Relaxed structures: P21/m ZrTe3(001) on P4mm PbTiO3(100)

2 cells of ZrTe3(001) on 3 of PbTiO3(100), with [010] along [001]; the film is strained by +4.1% and −1.2% in the plane and −1.0% along its normal. The learned potential PET-MAD placed the film on the substrate, for up to three pairs of terminations. DFT then relaxed up to 6 Å on each side of the interface, with the rest of the substrate held and the rest of the film rigid, and the same atoms of each slab alone.

The interface (45 O, 15 Pb, 24 Te, 15 Ti and 8 Zr atoms), relaxed in r2SCAN+rVV10:
107
Lattice="0 4.1329 0 -11.686 0 0 0 0 50.4" pbc="T T F"
O -9.741 2.581 6.636
O -5.845 2.581 6.636
O -1.95 2.581 6.636
Pb -11.676 3.959 6.648
Pb -7.781 3.959 6.648
Pb -3.886 3.959 6.648
O -9.745 0.439 8.497
O -5.849 0.439 8.497
O -1.954 0.439 8.497
Ti -9.734 2.214 8.484
Ti -5.839 2.214 8.484
Ti -1.944 2.214 8.484
O -7.793 2.579 8.516
O -3.898 2.579 8.516
O -0.002 2.579 8.516
O -9.742 2.558 10.488
O -5.847 2.558 10.488
O -1.951 2.558 10.488
Pb -11.678 4.118 10.512
Pb -7.783 4.118 10.512
Pb -3.887 4.118 10.512
O -9.738 0.443 12.422
O -5.843 0.443 12.422
O -1.948 0.443 12.422
Ti -9.738 2.231 12.422
Ti -5.843 2.231 12.422
Ti -1.948 2.231 12.422
O -7.791 2.542 12.422
O -3.895 2.542 12.422
O 0 2.542 12.422
Pb -7.791 0.016 14.37
Pb -3.895 0.016 14.37
Pb 0 0.016 14.37
O -9.738 2.542 14.37
O -5.843 2.542 14.37
O -1.948 2.542 14.37
O -9.738 0.443 16.317
O -5.843 0.443 16.317
O -1.948 0.443 16.317
Ti -9.738 2.231 16.317
Ti -5.843 2.231 16.317
Ti -1.948 2.231 16.317
O -7.791 2.542 16.317
O -3.895 2.542 16.317
O 0 2.542 16.317
Pb -7.791 0.016 18.265
Pb -3.895 0.016 18.265
Pb 0 0.016 18.265
O -9.738 2.542 18.265
O -5.843 2.542 18.265
O -1.948 2.542 18.265
O -9.739 0.456 20.2
O -5.838 0.456 20.202
O -1.951 0.456 20.207
Ti -9.736 2.226 20.178
Ti -5.841 2.224 20.177
Ti -1.95 2.226 20.179
O -7.786 2.539 20.206
O -3.894 2.543 20.202
O -0.004 2.541 20.206
O -9.741 2.529 22.145
O -5.823 2.511 22.167
O -1.96 2.52 22.168
Pb -11.683 0.07 22.271
Pb -7.8 0.075 22.293
Pb -3.888 0.07 22.298
O -9.736 0.467 24.045
Ti -9.746 2.232 23.971
Ti -5.843 2.237 23.979
Ti -1.942 2.234 23.99
O -5.847 0.473 24.091
O -1.944 0.473 24.073
O -11.675 2.513 24.09
O -7.797 2.516 24.078
O -3.895 2.521 24.145
Te -1.187 2.503 27.143
Te -9.77 2.497 27.17
Te -6.988 2.5 27.179
Te -3.935 2.495 27.405
Zr -8.363 0.431 28.869
Zr -2.508 0.43 28.944
Te -11.275 0.425 30.053
Te -5.45 0.426 30.073
Te -8.357 2.496 31.034
Te -2.496 2.495 31.088
Zr -11.275 2.491 32.219
Zr -5.432 2.491 32.219
Te -9.871 0.427 33.848
Te -4.028 0.427 33.848
Te -6.794 0.42 33.921
Te -0.951 0.42 33.921
Te -8.36 2.476 37.193
Te -2.517 2.476 37.193
Te -11.112 2.51 37.292
Te -5.269 2.51 37.292
Zr -9.71 0.435 38.912
Zr -3.867 0.435 38.912
Te -6.794 0.422 40.064
Te -0.951 0.422 40.064
Te -9.705 2.499 41.071
Te -3.862 2.499 41.071
Zr -6.79 2.49 42.234
Zr -0.947 2.49 42.234
Te -11.231 0.43 43.854
Te -8.163 0.418 43.898
Te -5.388 0.43 43.854
Te -2.32 0.418 43.898

The strained slab of P21/m ZrTe3(001) alone (24 Te and 8 Zr atoms), relaxed in r2SCAN+rVV10:
32
Lattice="0 4.1329 0 -11.686 0 0 0 0 30.24" pbc="T T F"
Te -6.973 2.463 6.747
Te -1.129 2.463 6.747
Te -9.75 2.468 6.787
Te -3.907 2.467 6.787
Zr -8.35 0.4 8.451
Zr -2.507 0.399 8.451
Te -11.277 0.399 9.616
Te -5.434 0.399 9.616
Te -8.348 2.466 10.608
Te -2.505 2.465 10.608
Zr -11.273 2.466 11.77
Zr -5.43 2.466 11.77
Te -9.869 0.401 13.398
Te -4.026 0.401 13.398
Te -6.791 0.395 13.472
Te -0.948 0.395 13.472
Te -8.357 2.45 16.743
Te -2.514 2.45 16.743
Te -11.11 2.485 16.843
Te -5.267 2.485 16.843
Zr -9.707 0.409 18.463
Zr -3.864 0.409 18.463
Te -6.791 0.396 19.615
Te -0.948 0.396 19.615
Te -9.702 2.473 20.622
Te -3.859 2.473 20.622
Zr -6.788 2.465 21.785
Zr -0.945 2.465 21.785
Te -11.229 0.405 23.405
Te -8.16 0.392 23.449
Te -5.385 0.405 23.405
Te -2.317 0.392 23.449

The interface (45 O, 15 Pb, 24 Te, 15 Ti and 8 Zr atoms), relaxed in r2SCAN+rVV10:
107
Lattice="0 4.1329 0 -11.686 0 0 0 0 51.2" pbc="T T F"
O -11.683 2.51 6.872
O -7.788 2.51 6.872
O -3.892 2.51 6.872
O -9.738 0.468 6.982
O -5.842 0.468 6.982
O -1.947 0.468 6.982
Ti -9.741 2.236 7.061
Ti -5.845 2.236 7.061
Ti -1.95 2.236 7.061
Pb -7.791 0.076 8.725
Pb -3.896 0.076 8.725
Pb 0 0.076 8.725
O -9.738 2.512 8.87
O -5.843 2.512 8.87
O -1.948 2.512 8.87
O -9.74 0.462 10.836
O -5.844 0.462 10.836
O -1.949 0.462 10.836
O -7.79 2.549 10.833
O -3.894 2.549 10.833
O 0.001 2.549 10.833
Ti -9.745 2.227 10.856
Ti -5.849 2.227 10.856
Ti -1.954 2.227 10.856
Pb -7.791 0.016 12.769
Pb -3.895 0.016 12.769
Pb 0 0.016 12.769
O -9.738 2.542 12.769
O -5.843 2.542 12.769
O -1.948 2.542 12.769
O -9.738 0.443 14.717
O -5.843 0.443 14.717
O -1.948 0.443 14.717
Ti -9.738 2.231 14.717
Ti -5.843 2.231 14.717
Ti -1.948 2.231 14.717
O -7.791 2.542 14.717
O -3.895 2.542 14.717
O 0 2.542 14.717
Pb -7.791 0.016 16.664
Pb -3.895 0.016 16.664
Pb 0 0.016 16.664
O -9.738 2.542 16.664
O -5.843 2.542 16.664
O -1.948 2.542 16.664
O -9.738 0.443 18.612
O -5.843 0.443 18.612
O -1.948 0.443 18.612
Ti -9.738 2.231 18.612
Ti -5.843 2.231 18.612
Ti -1.948 2.231 18.612
O -7.791 2.542 18.612
O -3.895 2.542 18.612
O 0 2.542 18.612
O -9.735 2.557 20.545
O -5.843 2.556 20.547
O -1.949 2.557 20.545
Pb -7.791 4.131 20.523
Pb -3.893 4.129 20.522
Pb -0.001 4.13 20.522
O -9.731 0.441 22.538
O -5.846 0.44 22.542
O -1.949 0.439 22.537
Ti -9.739 2.224 22.542
Ti -5.842 2.223 22.544
Ti -1.946 2.223 22.545
O -11.685 2.579 22.506
O -7.789 2.582 22.517
O -3.895 2.578 22.514
O -9.743 2.585 24.391
O -5.841 2.583 24.395
O -1.941 2.584 24.392
Pb -7.79 3.977 24.384
Pb -3.894 3.98 24.384
Pb -0.002 3.979 24.386
Te -9.059 2.263 27.692
Te -3.218 2.264 27.672
Te -0.143 2.281 27.703
Te -5.984 2.267 27.754
Zr -10.431 0.208 29.395
Zr -4.587 0.204 29.407
Te -7.515 0.217 30.554
Te -1.668 0.219 30.551
Te -10.428 2.278 31.548
Te -4.582 2.275 31.557
Zr -7.508 2.287 32.712
Zr -1.665 2.287 32.712
Te -6.104 0.223 34.34
Te -0.261 0.223 34.34
Te -8.87 0.216 34.413
Te -3.026 0.216 34.413
Te -10.435 2.271 37.685
Te -4.592 2.271 37.685
Te -7.345 2.306 37.784
Te -1.502 2.306 37.784
Zr -5.942 0.23 39.404
Zr -0.099 0.23 39.404
Te -8.87 0.218 40.556
Te -3.026 0.218 40.556
Te -5.937 2.294 41.563
Te -0.094 2.294 41.563
Zr -8.866 2.286 42.726
Zr -3.023 2.286 42.726
Te -7.463 0.226 44.346
Te -1.62 0.226 44.346
Te -10.238 0.214 44.39
Te -4.395 0.214 44.39
